Relaxed structures from a DFT study of interstitial O in a stack of amorphous Al2O3 between Mo(110) electrodes with 6.2 more O per nm²

They can include metastable forms and reference structures, such as a clean host or a free molecule. Learned potentials proposed many of the starting structures, and made any amorphous part.

A periodic cell (Al66Mo80O114), relaxed in r2SCAN:
260
Lattice="10.3305 0 0 -0.961 10.8722 0 -0.2995 -0.2662 28.168" pbc="T T T"
Mo 1.64 2.418 0.017
Mo 9.401 2.94 0.032
Mo 6.535 3.8 0.035
Mo 8.821 5.796 0.034
Mo 0.993 7.772 0.004
Mo 6.911 1.089 0.124
Mo 4.285 1.647 0.101
Mo 1.081 5.24 0.111
Mo 3.444 9.896 0.07
Mo 0.847 10.578 0.107
Mo 3.599 7.211 0.185
Mo -0.432 9.532 2.142
Mo 7.291 10.135 2.143
Mo 2.961 0.679 2.228
Mo 7.969 1.982 2.232
Mo 2.707 3.397 2.176
Mo 7.72 4.75 2.203
Mo 2.457 6.105 2.224
Mo -0.197 6.845 2.236
Mo 7.48 7.489 2.185
Mo 4.866 8.134 2.204
Mo 0.313 1.359 2.261
Mo 5.342 2.687 2.263
Mo 0.031 4.04 2.259
Mo 5.094 5.412 2.256
Mo 2.178 8.84 2.284
Mo 4.646 10.792 2.261
Mo 9.428 0.332 4.446
Mo 6.313 6.452 4.425
Mo 1.022 7.823 4.42
Mo 8.693 8.506 4.44
Mo 6.832 1.004 4.482
Mo 4.161 1.679 4.471
Mo 1.508 2.37 4.468
Mo 9.194 3.069 4.471
Mo 6.564 3.704 4.476
Mo 3.918 4.405 4.451
Mo 1.266 5.108 4.452
Mo 8.94 5.773 4.472
Mo 3.675 7.139 4.465
Mo 6.072 9.182 4.479
Mo 3.454 9.844 4.468
Mo 0.779 10.525 4.464
Mo 2.702 3.363 6.65
Mo 5.092 5.391 6.642
Mo 7.508 7.487 6.641
Mo -0.407 9.539 6.648
Mo 2.99 0.646 6.715
Mo 0.299 1.337 6.72
Mo 7.998 1.987 6.744
Mo 5.39 2.667 6.685
Mo 0.038 4.043 6.713
Mo 7.734 4.746 6.69
Mo 2.471 6.061 6.652
Mo -0.189 6.775 6.681
Mo 4.896 8.092 6.733
Mo 2.263 8.798 6.696
Mo 7.277 10.164 6.787
Mo 4.683 10.796 6.8
Mo 4.155 1.6 8.83
Mo 1.339 5.045 8.85
Mo 8.876 5.934 8.79
Mo 6.207 6.216 8.818
Mo 1.099 7.82 8.75
Mo 1.555 2.309 8.9
Mo 9.219 3.159 8.897
Mo 6.63 3.604 8.91
Mo 3.971 4.262 8.85
Mo 8.994 8.564 8.88
Mo 0.905 10.403 8.947
Mo 9.513 0.42 9.02
Mo 3.644 7.083 9.045
Mo 6.229 8.904 8.971
Mo 3.538 9.668 8.96
Mo 6.839 1.035 9.156
O -0.303 4.916 10.122
O 7.478 7.443 10.058
O 5.002 0.352 10.232
O 2.62 1.106 10.201
O 2.333 3.808 10.239
O 1.765 6.585 10.226
O -0.029 2.094 10.322
O 4.587 5.699 10.26
O -0.706 10.035 10.309
O 6.883 10.452 10.287
O 4.536 8.486 10.477
O 6.539 4.286 10.949
Al 0.228 6.536 11.355
Al 3.705 0.388 11.602
O 7.156 1.577 11.588
Al 2.722 3.275 11.847
Al 7.574 7.285 11.838
Al 5.271 5.19 11.855
Al 8.056 0.124 12.007
O 0.432 8.199 12.028
Al -0.105 2.203 12.113
Al 7.297 3.197 12.091
O 8.906 6.218 12.116
O 3.986 2.084 12.162
Al -0.474 9.834 12.203
O 5.893 6.828 12.305
O 7.973 8.944 12.303
O 1.282 10.476 12.325
O 9.759 0.545 12.402
Al 4.583 8.189 12.39
O 8.995 3.425 12.537
O 3.65 4.635 12.629
O 3.701 9.953 12.601
O 0.875 5.518 12.691
O 3.043 7.34 12.672
Al 1.944 8.841 12.788
O 1.397 2.769 12.909
O 6.04 3.878 13.319
Al 9.557 4.952 13.37
Al 2.465 5.821 13.386
Al 4.679 2.672 13.677
O 6.538 10.543 13.664
Al 7.808 9.353 14.048
Al 4.746 10.459 14.104
O 4.993 8.588 14.163
O -0.79 9.615 14.2
O 5.594 1.373 14.319
O 8.129 5.397 14.402
O 1.745 8.619 14.51
Al 1.722 3.25 14.767
O 0.057 4.117 14.809
O 3.368 2.518 14.873
Al 6.753 4.369 14.93
O 2.239 5.125 15.015
O 7.394 7.978 15.029
O 7.974 3.09 15.433
O -0.203 6.971 15.412
Al 0.162 8.746 15.408
Al 8.386 6.633 15.585
Al 5.61 7.742 15.641
O 3.663 10.499 15.587
O 5.884 5.882 15.662
Al 2.825 9.022 15.846
Al 4.667 1.493 15.973
O 5.548 3.412 16.096
Al 0.791 5.614 16.104
O 0.952 2.349 16.224
Al 9.593 3.203 16.252
O 3.892 7.727 16.356
O 1.347 9.309 16.763
Al 7.096 2.659 16.917
O 6.318 9.125 17.001
O 9.182 9.157 16.976
O 6.158 1.147 17.087
O -0.444 4.745 17.16
Al 5.564 4.98 17.237
O 8.088 6.681 17.314
O 1.702 6.435 17.437
O 3.475 1.399 17.471
O 8.755 2.155 17.586
Al 1.738 1.733 17.665
Al 7.769 8.375 17.681
O 7.11 4.259 17.812
Al 3.557 6.716 17.771
O 3.846 4.838 17.908
Al 5.694 10.519 17.893
Al 0.186 9.603 17.979
O 5.412 6.652 18.125
Al 8.675 5.278 18.491
O 1.156 0.346 18.615
O 4.195 9.927 18.588
Al 4.171 0.51 18.842
O 1.672 3 18.93
Al 1.128 6.86 19.072
Al 2.956 4.181 19.247
O 7.557 0.336 19.293
Al 8.47 1.954 19.316
O 2.945 7.599 19.274
O 0.317 8.643 19.446
O -0.533 6.439 19.479
O 7.557 8.23 19.483
Al 6.263 6.88 19.633
O 9.263 3.826 19.708
O 7.46 5.679 19.916
O 2.202 10.365 19.898
O 5.116 1.367 19.977
O 2.032 5.5 20.036
Al 3.402 9.11 20.145
Al 0.43 3.055 20.186
O 9.942 1.444 20.318
O 7.163 2.754 20.285
Al 9.156 7.925 20.392
Al 0.546 10.634 20.436
O 3.801 3.525 20.649
Al 6.481 0.399 20.793
O 4.913 6.648 20.759
Al 7.748 4.311 20.934
Al 5.459 2.813 21.035
Al 3.144 6.554 20.98
O 4.76 9.647 21.163
O -0.887 9.789 21.284
O 2.592 8.101 21.685
Al 9.508 0.482 21.831
O 1.946 0.732 21.819
O 1.104 3.523 21.794
O 6.11 4.393 21.867
O 6.917 10.575 21.937
O 6.038 1.536 22.209
Al 2.888 3.787 22.205
O 9.063 7.524 22.188
O 8.874 4.702 22.289
O 3.438 5.479 22.423
Al 5.313 5.915 22.422
O 8.924 2.101 22.466
Al 5.874 9.197 22.467
O 6.265 7.487 22.677
Al -0.359 3.454 22.829
Al -1.007 9.138 23.14
Al 2.965 0.855 23.196
Al 7.381 1.92 23.231
O 3.642 2.548 23.209
Al 8.92 6.13 23.289
Al 2.201 8.529 23.347
O -0.145 0.105 23.492
O 2.83 10.162 23.671
O 0.501 8.555 23.879
O 5.343 9.214 24.176
O 7.112 3.293 24.309
O 0.03 5.773 24.292
O 5.152 5.897 24.323
O 7.915 8.97 24.339
O 0.144 3.011 24.416
O 7.606 6.126 24.444
O 7.373 0.833 24.616
O 2.508 7.286 24.605
Al 6.592 7.672 24.555
Al 0.468 1.244 24.746
O 2.197 1.285 24.758
O 2.562 4.306 24.867
Al 3.493 5.844 25.035
Al 4.123 10.258 24.956
Al 6.455 4.787 25.051
Al 3.533 2.645 25.152
Al 0.69 7.25 25.212
Al 7.522 10.491 25.244
O 4.839 1.122 25.311
Al 0.823 4.438 25.358
Al 6.297 2.137 25.486
O 5.114 3.559 25.7
O 9.894 0.42 26.003
O 1.19 5.958 26.466
O 6.584 7.719 26.455
O -0.362 8.072 26.471
O 4.132 9.432 26.507
O 7.026 4.968 26.813
O 4.064 5.868 26.755
O 0.356 3.462 26.859
O 6.763 10.389 26.915
O 7.297 2.292 26.951
O 2.98 2.618 26.957
Mo 8.382 7.906 27.889
Mo 5.878 6.343 27.967
Mo 5.682 8.908 27.982
Mo 9.382 0.241 28.081
Mo 3.835 4.215 28.145

A periodic cell (Al66Mo80O114), relaxed in r2SCAN:
260
Lattice="10.3305 0 0 -0.961 10.8722 0 -0.2995 -0.2662 28.168" pbc="T T T"
Mo 1.636 2.413 0.004
Mo 9.399 2.931 0.019
Mo 6.53 3.802 0.023
Mo 8.819 5.791 0.029
Mo 6.907 1.083 0.11
Mo 4.279 1.638 0.092
Mo 1.085 5.24 0.103
Mo 3.448 9.889 0.056
Mo 0.85 10.573 0.096
Mo 3.599 7.207 0.184
Mo -0.432 9.522 2.122
Mo 7.289 10.13 2.13
Mo 2.964 0.673 2.207
Mo 0.315 1.354 2.245
Mo 7.969 1.979 2.213
Mo 5.337 2.682 2.25
Mo 2.705 3.398 2.163
Mo 0.032 4.036 2.245
Mo 7.716 4.742 2.189
Mo 5.093 5.408 2.247
Mo 2.456 6.1 2.218
Mo -0.2 6.838 2.225
Mo 7.474 7.48 2.171
Mo 4.863 8.128 2.195
Mo 4.645 10.786 2.246
Mo 2.178 8.834 2.274
Mo 9.429 0.323 4.41
Mo 1.513 2.357 4.445
Mo 9.195 3.06 4.446
Mo 3.919 4.404 4.446
Mo 1.267 5.099 4.447
Mo 8.936 5.769 4.45
Mo 6.312 6.446 4.409
Mo 1.023 7.811 4.403
Mo 8.688 8.501 4.437
Mo 0.769 10.513 4.448
Mo 6.824 1.004 4.459
Mo 4.159 1.675 4.453
Mo 6.56 3.705 4.453
Mo 3.672 7.129 4.458
Mo 6.067 9.167 4.463
Mo 3.441 9.838 4.455
Mo 2.71 3.355 6.649
Mo 7.727 4.722 6.638
Mo -0.416 9.496 6.605
Mo 2.974 0.628 6.703
Mo 0.298 1.328 6.663
Mo 7.996 1.965 6.701
Mo 5.387 2.657 6.669
Mo 0.061 4.024 6.69
Mo 5.097 5.389 6.655
Mo 2.464 6.063 6.666
Mo -0.183 6.763 6.67
Mo 7.504 7.488 6.658
Mo 4.887 8.092 6.714
Mo 2.25 8.787 6.672
Mo 7.247 10.199 6.725
Mo 4.66 10.794 6.777
Mo 8.942 5.746 8.741
Mo 4.191 1.605 8.844
Mo 4.011 4.252 8.839
Mo 6.305 6.241 8.845
Mo 1.081 7.851 8.816
Mo 8.706 8.574 8.805
Mo 0.878 10.462 8.84
Mo 9.604 0.287 8.894
Mo 1.575 2.283 8.88
Mo 9.241 3.163 8.863
Mo 6.659 3.596 8.889
Mo 1.391 5.033 8.862
Mo 6.032 8.91 8.972
Mo 3.508 9.678 8.965
Mo 6.833 1.044 9.131
Mo 3.607 7.091 9.073
O -0.577 7.305 9.96
O -0.298 4.698 10.057
O 2.61 1.043 10.188
O 2.361 3.78 10.23
O 4.625 5.707 10.243
O 7.217 7.689 10.154
O 6.961 10.456 10.231
O 4.997 0.348 10.262
O -0.044 2.056 10.271
O 1.794 6.586 10.277
O 4.491 8.499 10.526
O 6.57 4.295 10.944
Al 0.228 6.712 11.475
Al 3.699 0.417 11.61
O 7.224 1.557 11.577
Al 2.734 3.31 11.85
Al 5.297 5.197 11.846
Al 7.577 7.332 11.856
Al 8.119 0.088 11.966
Al -0.082 2.22 12.045
O 3.995 2.113 12.148
Al 7.318 3.184 12.073
O 8.898 6.244 12.165
O 0.468 8.323 12.205
O 9.85 0.515 12.323
O 5.9 6.826 12.35
Al 4.599 8.178 12.413
O 8.047 8.977 12.376
O 9.014 3.419 12.534
O 1.299 10.573 12.458
O 3.659 4.667 12.624
Al -0.396 9.892 12.569
O 3.689 9.964 12.638
O 0.869 5.575 12.714
O 3.049 7.377 12.757
O 1.399 2.793 12.889
Al 2.029 8.927 12.894
O 6.053 3.874 13.31
Al 9.556 4.953 13.367
Al 2.473 5.834 13.403
Al 4.686 2.68 13.671
O 6.565 10.581 13.65
Al 7.769 9.365 14.115
Al 4.769 10.48 14.115
O 5.049 8.616 14.173
O 5.6 1.385 14.32
O 8.141 5.384 14.431
O -0.823 9.69 14.362
O 1.739 8.695 14.597
Al 1.724 3.253 14.761
O 0.064 4.12 14.809
O 3.371 2.524 14.863
Al 6.757 4.362 14.928
O 2.247 5.122 15.023
O 7.408 7.967 15.067
O 7.976 3.076 15.433
O -0.192 6.986 15.439
Al 0.167 8.756 15.522
Al 8.402 6.618 15.609
O 3.692 10.515 15.606
O 5.879 5.875 15.662
Al 5.616 7.733 15.656
Al 2.841 9.059 15.923
Al 4.677 1.514 15.98
O 5.549 3.406 16.098
Al 0.798 5.61 16.109
O 0.954 2.344 16.219
Al 9.595 3.2 16.248
O 3.901 7.734 16.363
Al 7.106 2.658 16.922
O 1.377 9.315 16.859
O 6.334 9.138 17.013
O 9.213 9.142 17.032
O 6.163 1.155 17.097
O -0.447 4.744 17.157
Al 5.568 4.978 17.239
O 8.089 6.677 17.331
O 1.709 6.428 17.443
O 3.471 1.406 17.473
O 8.764 2.152 17.59
Al 1.734 1.738 17.668
Al 7.774 8.372 17.701
O 7.115 4.257 17.809
Al 3.562 6.714 17.778
O 3.854 4.837 17.916
Al 5.689 10.524 17.902
O 5.421 6.655 18.123
Al 0.201 9.602 18.055
Al 8.674 5.268 18.496
O 1.153 0.361 18.64
O 4.178 9.931 18.579
Al 4.158 0.513 18.847
O 1.669 3.007 18.929
Al 1.126 6.849 19.078
O 7.559 0.337 19.297
Al 8.475 1.957 19.322
Al 2.959 4.181 19.253
O 2.951 7.598 19.276
O -0.533 6.409 19.484
O 7.563 8.223 19.498
O 0.327 8.599 19.478
Al 6.264 6.876 19.639
O 9.256 3.813 19.707
O 7.455 5.67 19.916
O 2.184 10.368 19.906
O 5.11 1.364 19.979
O 2.035 5.499 20.039
Al 0.431 3.065 20.193
Al 3.387 9.111 20.152
O 9.954 1.447 20.33
O 7.157 2.749 20.285
Al 9.164 7.9 20.397
Al 1.503 -0.168 20.47
O 3.794 3.521 20.656
Al 6.479 0.4 20.794
O 4.914 6.64 20.758
Al 7.738 4.305 20.939
Al 5.451 2.809 21.041
Al 3.146 6.555 20.981
O 4.76 9.646 21.152
O -0.867 9.813 21.291
O 2.599 8.104 21.684
Al 9.497 0.488 21.839
O 1.968 0.79 21.834
O 1.099 3.539 21.797
O 6.104 4.387 21.868
O 6.915 10.573 21.933
O 6.033 1.532 22.21
Al 2.885 3.791 22.216
O 9.068 7.53 22.187
O 8.868 4.707 22.285
O 3.436 5.483 22.422
Al 5.312 5.912 22.424
O 8.914 2.109 22.461
Al 5.874 9.192 22.458
O 6.268 7.484 22.669
Al -0.365 3.461 22.83
Al -1.001 9.147 23.137
Al 2.988 0.87 23.213
Al 7.374 1.925 23.23
O 3.658 2.563 23.218
Al 8.918 6.135 23.286
Al 2.204 8.533 23.346
O -0.143 0.116 23.49
O 2.835 10.165 23.664
O 0.505 8.562 23.875
O 5.344 9.212 24.165
O 7.107 3.296 24.305
O 0.031 5.775 24.279
O 5.15 5.895 24.318
O 7.918 8.975 24.328
O 0.142 3.013 24.412
O 7.604 6.128 24.438
O 7.373 0.834 24.609
O 2.509 7.289 24.598
Al 6.595 7.677 24.551
Al 0.473 1.251 24.745
O 2.201 1.295 24.761
O 2.56 4.309 24.857
Al 6.453 4.79 25.049
Al 3.491 5.848 25.032
Al 4.13 10.258 24.95
Al 3.535 2.656 25.156
Al 0.691 7.251 25.205
Al 7.525 10.494 25.236
O 4.84 1.123 25.297
Al 0.822 4.442 25.353
Al 6.295 2.138 25.484
O 5.115 3.561 25.703
O 9.898 0.42 25.995
O 6.586 7.719 26.444
O 1.189 5.956 26.452
O -0.366 8.068 26.459
O 4.134 9.425 26.493
O 4.063 5.87 26.747
O 0.356 3.462 26.85
O 7.03 4.966 26.802
O 7.296 2.291 26.942
O 6.761 10.39 26.9
O 2.98 2.62 26.952
Mo 8.386 7.898 27.878
Mo 5.88 6.34 27.959
Mo 5.686 8.909 27.971
Mo 9.381 0.233 28.07
Mo 3.827 4.217 28.137
Mo 0.696 7.502 28.162

A periodic cell (Al66Mo80O114), relaxed in r2SCAN:
260
Lattice="10.3305 0 0 -0.961 10.8722 0 -0.2995 -0.2662 28.168" pbc="T T T"
Mo 1.589 2.472 0.019
Mo 9.35 2.993 0.025
Mo 4.045 4.549 0.011
Mo 8.778 5.841 0.042
Mo 0.951 7.824 0.003
Mo 6.864 1.137 0.112
Mo 4.229 1.695 0.113
Mo 1.034 5.286 0.112
Mo 3.403 9.966 0.068
Mo 0.801 10.634 0.096
Mo 3.549 7.26 0.181
Mo -0.481 9.594 2.131
Mo 7.238 10.2 2.136
Mo 2.912 0.744 2.225
Mo 7.913 2.049 2.213
Mo 5.291 2.76 2.25
Mo 2.648 3.465 2.191
Mo 7.662 4.824 2.189
Mo 5.037 5.472 2.249
Mo 2.393 6.175 2.233
Mo -0.255 6.911 2.232
Mo 7.42 7.551 2.176
Mo 4.807 8.194 2.2
Mo 5.551 -0.018 2.259
Mo 0.263 1.423 2.253
Mo -0.03 4.109 2.257
Mo 2.122 8.905 2.274
Mo 9.368 0.404 4.419
Mo 1.454 2.445 4.448
Mo 3.854 4.473 4.447
Mo 6.249 6.519 4.418
Mo 0.95 7.903 4.438
Mo 8.632 8.582 4.438
Mo 6.763 1.08 4.464
Mo 4.104 1.739 4.483
Mo 9.131 3.15 4.455
Mo 6.502 3.77 4.462
Mo 1.19 5.197 4.463
Mo 8.875 5.845 4.462
Mo 3.597 7.209 4.46
Mo 6.003 9.245 4.461
Mo 3.388 9.906 4.465
Mo 0.719 10.595 4.463
Mo 2.646 3.447 6.647
Mo 5.012 5.45 6.626
Mo 7.413 7.576 6.611
Mo 2.931 0.726 6.702
Mo 0.251 1.459 6.658
Mo 7.937 2.065 6.708
Mo 5.336 2.71 6.697
Mo -0.014 4.154 6.701
Mo 7.665 4.828 6.688
Mo 2.38 6.171 6.665
Mo -0.292 6.915 6.73
Mo 4.801 8.154 6.708
Mo 2.148 8.874 6.744
Mo -0.507 9.633 6.658
Mo 7.173 10.273 6.725
Mo 5.575 -0.037 6.799
Mo 9.55 0.685 8.84
Mo 8.751 6.019 8.754
Mo 6.085 6.236 8.783
Mo 4.131 1.655 8.863
Mo 1.526 2.39 8.912
Mo 9.176 3.378 8.911
Mo 6.59 3.61 8.94
Mo 3.893 4.286 8.858
Mo 1.308 5.181 8.853
Mo 0.891 8.004 8.852
Mo 8.601 8.898 8.891
Mo 5.984 8.807 8.951
Mo 3.453 9.728 8.965
Mo 0.862 10.611 8.954
Mo 3.504 7.121 9.083
Mo 6.839 1.136 9.162
O 7.481 7.345 10.047
O -0.356 5.034 10.104
O 7.192 10.247 10.1
O 4.987 0.359 10.236
O 2.267 3.9 10.236
O -0.089 2.227 10.284
O 4.565 5.708 10.257
O 1.665 6.681 10.255
O -0.236 9.388 10.266
O 2.599 1.358 10.396
O 4.476 8.483 10.518
O 6.494 4.13 10.97
O 7.29 1.393 11.44
Al 0.229 6.409 11.438
Al 3.814 0.278 11.663
Al 2.775 2.964 11.676
Al 5.253 5.095 11.831
Al 7.585 7.169 11.824
Al 8.205 -0.091 11.863
Al -0.063 2.099 12.069
Al 7.29 3.01 12.08
O 9.925 0.368 12.15
O 4.112 1.938 12.237
O 8.9 6.102 12.153
Al -0.347 9.641 12.188
O 5.908 6.731 12.297
O 0.468 7.99 12.255
O 8.018 8.837 12.273
O 1.397 10.286 12.254
Al 4.63 8.109 12.435
O 8.988 3.265 12.553
O 3.681 4.442 12.578
O 3.813 9.878 12.642
O 0.89 5.339 12.686
O 3.11 7.204 12.731
Al 2.008 8.681 12.847
O 1.456 2.613 12.863
O 6.104 3.783 13.336
Al 2.506 5.626 13.334
Al 9.566 4.799 13.38
O 6.652 10.5 13.577
Al 4.715 2.63 13.718
Al 7.869 9.275 14.029
Al 4.86 10.419 14.107
O 5.116 8.536 14.173
O -0.732 9.564 14.184
O 5.682 1.331 14.344
O 8.193 5.316 14.442
O 1.821 8.606 14.563
Al 1.755 3.126 14.736
O 0.092 3.977 14.783
O 3.408 2.415 14.901
Al 6.805 4.298 14.937
O 2.276 5.005 14.994
O 7.477 7.921 15.049
O 8.015 3.012 15.447
O -0.121 6.921 15.423
Al 0.222 8.709 15.427
Al 8.472 6.571 15.593
O 3.769 10.443 15.602
O 5.933 5.824 15.66
Al 5.678 7.681 15.659
Al 2.896 8.995 15.892
Al 4.725 1.426 15.987
O 5.59 3.361 16.109
Al 0.866 5.55 16.098
O 0.989 2.255 16.223
Al 9.64 3.126 16.251
O 3.956 7.684 16.364
O 1.415 9.285 16.8
Al 7.142 2.608 16.933
O 6.378 9.09 17.012
O 9.255 9.117 16.97
O 6.201 1.105 17.122
O -0.389 4.686 17.138
Al 5.614 4.932 17.236
O 8.153 6.636 17.317
O 1.765 6.378 17.434
O 3.516 1.341 17.48
O 8.801 2.104 17.603
Al 1.782 1.683 17.669
Al 7.837 8.335 17.668
O 7.163 4.216 17.811
Al 3.612 6.675 17.778
O 3.902 4.797 17.918
Al 5.741 10.473 17.917
Al 0.243 9.562 18.005
O 5.468 6.611 18.119
Al 8.722 5.228 18.482
O 1.182 0.311 18.63
O 4.234 9.888 18.61
Al 4.209 0.471 18.855
O 1.715 2.961 18.929
Al 1.165 6.813 19.061
Al 2.998 4.145 19.246
O 7.597 0.307 19.317
Al 8.512 1.927 19.331
O 2.989 7.566 19.276
O 0.354 8.556 19.434
O -0.486 6.362 19.485
O 7.614 8.195 19.472
Al 6.308 6.854 19.628
O 9.295 3.782 19.708
O 7.499 5.649 19.909
O 2.216 10.334 19.906
O 5.145 1.343 19.984
O 2.077 5.464 20.031
Al 0.473 3.039 20.188
Al 3.422 9.082 20.163
O -0.332 1.421 20.334
O 7.194 2.729 20.291
Al 9.204 7.865 20.377
Al 1.532 -0.177 20.455
O 3.831 3.498 20.659
Al 6.508 0.384 20.804
O 4.958 6.635 20.758
Al 7.775 4.29 20.935
Al 5.487 2.795 21.035
Al 3.182 6.534 20.967
O 4.776 9.641 21.183
O -0.825 9.796 21.287
O 2.625 8.079 21.685
Al 9.528 0.475 21.839
O 2.008 0.785 21.821
O 1.13 3.526 21.796
O 6.137 4.381 21.864
O 6.947 10.558 21.945
O 6.059 1.527 22.218
Al 2.915 3.781 22.206
O 9.074 7.518 22.179
O 8.894 4.698 22.292
O 3.467 5.471 22.416
Al 5.336 5.903 22.427
O 8.942 2.104 22.46
Al 5.891 9.197 22.484
O 6.265 7.487 22.701
Al -0.332 3.452 22.826
Al -0.988 9.141 23.125
Al 3 0.871 23.218
Al 7.399 1.945 23.229
O 3.667 2.569 23.242
Al 8.926 6.13 23.289
Al 2.212 8.523 23.338
O -0.111 0.111 23.487
O 2.838 10.157 23.67
O 0.513 8.557 23.871
O 5.369 9.241 24.197
O 7.104 3.313 24.306
O 0.035 5.784 24.291
O 5.153 5.881 24.328
O 7.932 8.981 24.332
O 0.161 3.013 24.417
O 7.616 6.135 24.452
O 7.405 0.864 24.613
O 2.511 7.293 24.605
Al 6.613 7.688 24.567
Al 0.482 1.244 24.751
O 2.212 1.291 24.773
O 2.563 4.325 24.881
Al 3.496 5.858 25.038
Al 4.119 10.258 24.962
Al 6.458 4.801 25.062
Al 3.533 2.667 25.172
Al 0.684 7.268 25.213
Al 7.519 10.497 25.243
O 4.85 1.127 25.297
Al 0.82 4.457 25.359
Al 6.303 2.142 25.474
O 5.129 3.562 25.747
O 9.899 0.417 26.004
O 1.171 5.987 26.472
O 6.568 7.756 26.458
O -0.396 8.091 26.458
O 4.096 9.432 26.509
O 7.001 5.016 26.82
O 4.04 5.907 26.764
O 7.281 2.328 26.945
O 0.308 3.511 26.857
O 6.731 10.429 26.906
O 2.944 2.662 26.963
Mo 8.346 7.961 27.889
Mo 5.842 6.388 27.975
Mo 5.645 8.953 27.98
Mo 9.337 0.294 28.077
Mo 6.161 3.56 28.159
